Relaxed surfaces of Sr3O4Na2 (R-3m)

Miller indices refer to the conventional cell with roughly a = 3.7 Å, c = 36.3 Å. A slab's termination, or an adsorbate's site, needn't be the most stable one. Unless it was free, the lattice is the bulk crystal's, which may come from another functional.

A (0001) slab (2 Na, 4 O and 3 Sr atoms), relaxed in r2SCAN+rVV10:
9
Lattice="3.6828 0 0 -1.8414 3.1894 0 0 0 25.9195" pbc="T T F"
Na 0 0 7.673
O 0 2.126 8.565
Sr 1.841 1.063 10.018
O 0 0 11.49
Sr 0 2.126 12.96
O 1.841 1.063 14.43
Sr 0 0 15.902
O 0 2.126 17.354
Na 1.841 1.063 18.246

A (0001) slab (4 Na, 8 O and 6 Sr atoms), relaxed in r2SCAN+rVV10 with the first 10 atoms held:
18
Lattice="3.6828 0 0 -1.8414 3.1894 0 0 0 38.0187" pbc="T T F"
Sr 0 2.126 12.96
O 1.841 1.063 14.43
Sr 0 0 15.899
O 0 2.126 17.358
Na 1.841 1.063 18.219
Na 0 2.126 19.799
O 1.841 1.063 20.661
Sr 0 0 22.12
O 0 2.126 23.589
Sr 1.841 1.063 25.059
Na 0 0 7.673
O 0 2.126 8.565
Sr 1.841 1.063 10.018
O 0 0 11.49
O 0 0 26.529
Sr 0 2.126 28.001
O 1.841 1.063 29.453
Na 0 0 30.346
